Relaxed structures: P-42m AgIn5Se8(001) on Fd-3m Ge(100)

2 cells of AgIn5Se8(001) on 4 of Ge(100), with [100] along [001]; the film is strained by −2.6% and −2.6% in the plane and +3.2% along its normal. The learned potential PET-MAD placed the film on the substrate, for up to three pairs of terminations. DFT then relaxed up to 6 Å on each side of the interface, with the rest of the substrate held and the rest of the film rigid, and the same atoms of each slab alone.

The interface (4 Ag, 64 Ge, 8 H, 20 In and 32 Se atoms), relaxed in r2SCAN+rVV10:
128
Lattice="4.0008 4.0008 0 -8.0016 8.0016 0 0 0 60.48" pbc="T T F"
H -1.188 2.007 7.165
H 1.194 2.016 7.16
H -5.189 6.008 7.165
H -2.807 6.016 7.16
H -1.188 6.008 7.165
H 1.194 6.016 7.16
H -5.189 10.009 7.165
H -2.807 10.017 7.16
Ge 0.005 2.009 8.104
Ge -3.996 6.01 8.104
Ge 0.005 6.01 8.104
Ge -3.996 10.011 8.104
Ge 0.003 0.008 9.482
Ge -3.997 4.009 9.482
Ge 0.003 4.009 9.482
Ge -3.997 8.01 9.482
Ge -1.997 4.005 10.891
Ge 2.004 4.005 10.891
Ge -5.998 8.006 10.891
Ge -1.997 8.006 10.891
Ge -2 2.005 12.312
Ge 2.001 2.005 12.312
Ge -6 6.005 12.312
Ge -2 6.005 12.312
Ge 0 2 13.728
Ge -4.001 6.001 13.728
Ge 0 6.001 13.728
Ge -4.001 10.002 13.728
Ge 0 0 15.143
Ge -4.001 4.001 15.143
Ge 0 4.001 15.143
Ge -4.001 8.002 15.143
Ge -2 4.001 16.557
Ge 2 4.001 16.557
Ge -6.001 8.002 16.557
Ge -2 8.002 16.557
Ge -2 2 17.972
Ge 2 2 17.972
Ge -6.001 6.001 17.972
Ge -2 6.001 17.972
Ge 0 2 19.386
Ge -4.001 6.001 19.386
Ge 0 6.001 19.386
Ge -4.001 10.002 19.386
Ge 0 0 20.801
Ge -4.001 4.001 20.801
Ge 0 4.001 20.801
Ge -4.001 8.002 20.801
Ge -2 4.001 22.215
Ge 2 4.001 22.215
Ge -6.001 8.002 22.215
Ge -2 8.002 22.215
Ge -2 2 23.63
Ge 2 2 23.63
Ge -6.001 6.001 23.63
Ge -2 6.001 23.63
Ge 0.007 2.003 24.997
Ge -3.995 5.984 24.992
Ge -0.007 5.999 25.095
Ge -4.003 9.997 25.09
Ge -3.963 7.92 26.449
Ge -0.061 0.066 26.471
Ge -0.044 3.927 26.476
Ge -4.023 4.062 26.482
Ge -5.975 8.137 27.825
Ge 1.964 4.024 27.935
Ge -2.005 4.12 27.948
Ge -1.994 7.928 27.95
Ge 1.007 6.081 28.878
Ge -2.861 10.033 28.863
Ge -5.371 10.109 29.341
Ge -1.521 6.016 29.547
Ag -5.9 7.86 30.531
Se -3.789 3.915 31.633
Se 0.157 3.904 31.632
Se -3.558 7.883 31.708
Se 3.845 3.937 31.777
In 0.182 5.908 33.185
In 0.185 1.997 33.288
In -3.752 5.843 33.263
In -3.836 9.888 33.28
Se -5.793 6.137 34.937
Se -1.856 2.137 34.971
Se -1.767 5.71 34.991
Se -5.827 9.687 35.002
In 2.198 3.93 36.338
In -1.803 7.931 36.338
Se -3.576 3.937 37.688
Se -0.031 3.929 37.687
Se -7.577 7.938 37.688
Se -4.032 7.929 37.687
In 0.197 1.93 39.412
In -3.804 5.931 39.412
In 0.196 5.931 39.405
In -3.804 9.932 39.405
Se 2.195 5.726 40.969
Se -1.802 6.154 40.967
Se -1.806 9.726 40.969
Se -5.803 10.155 40.967
Ag -1.798 3.94 42.394
Ag -5.799 7.941 42.394
Se 0.421 3.934 43.806
Se -3.58 7.935 43.806
Se -0.018 7.926 43.805
Se -4.019 11.927 43.805
In 0.194 1.93 45.36
In -3.807 5.931 45.36
In 0.195 5.931 45.371
In -3.806 9.931 45.371
Se -1.801 2.147 47.087
Se -1.81 5.713 47.087
Se -5.801 6.148 47.087
Se -5.811 9.714 47.087
In 2.198 3.93 48.449
In -1.803 7.931 48.449
Se -0.031 3.897 49.818
Se -3.575 3.961 49.817
Se -7.593 7.891 49.795
Se -4.019 7.969 49.788
In 0.271 1.866 51.53
In 0.193 5.932 51.496
In -3.886 5.991 51.525
In -3.808 9.927 51.584
Se 2.192 5.487 53.074
Se -5.809 5.95 53.128
Se -1.811 6.373 53.073
Se -5.807 9.905 53.13
Ag -1.812 3.929 53.288

The strained slab of P-42m AgIn5Se8(001) alone (4 Ag, 20 In and 32 Se atoms), relaxed in r2SCAN+rVV10:
56
Lattice="4.0008 4.0008 0 -8.0016 8.0016 0 0 0 35.84" pbc="T T F"
Ag -5.808 7.928 7.023
Se -3.786 3.929 7.184
Se 0.174 3.931 7.178
Se 3.754 3.931 7.236
Se -3.364 7.929 7.239
In 0.189 5.929 8.726
In 0.129 2.009 8.78
In -3.75 5.852 8.784
In -3.807 9.934 8.814
Se -1.847 2.143 10.516
Se -1.77 5.721 10.521
Se -5.778 6.162 10.494
Se -5.84 9.709 10.491
In 2.194 3.934 11.866
In -1.806 7.935 11.866
Se -3.58 3.941 13.216
Se -0.035 3.932 13.216
Se -7.581 7.942 13.216
Se -4.036 7.933 13.216
In 0.193 1.934 14.94
In -3.807 5.935 14.94
In 0.193 5.935 14.933
In -3.808 9.936 14.933
Se 2.191 5.73 16.497
Se -1.806 6.158 16.495
Se -1.81 9.73 16.497
Se -5.807 10.159 16.495
Ag -1.802 3.944 17.922
Ag -5.803 7.945 17.922
Se 0.418 3.938 19.334
Se -3.583 7.939 19.334
Se -0.021 7.93 19.333
Se -4.022 11.931 19.333
In 0.19 1.934 20.888
In -3.811 5.935 20.888
In 0.191 5.935 20.899
In -3.81 9.935 20.899
Se -1.804 2.151 22.615
Se -1.814 5.717 22.616
Se -5.805 6.152 22.615
Se -5.814 9.718 22.616
In 2.194 3.934 23.977
In -1.806 7.935 23.977
Se -0.035 3.901 25.347
Se -3.578 3.965 25.345
Se -7.596 7.894 25.323
Se -4.023 7.973 25.316
In 0.19 5.936 27.024
In 0.267 1.87 27.058
In -3.89 5.995 27.053
In -3.812 9.931 27.112
Se 2.188 5.491 28.603
Se -1.815 6.377 28.601
Se -5.813 5.954 28.657
Se -5.811 9.909 28.659
Ag -1.816 3.933 28.817
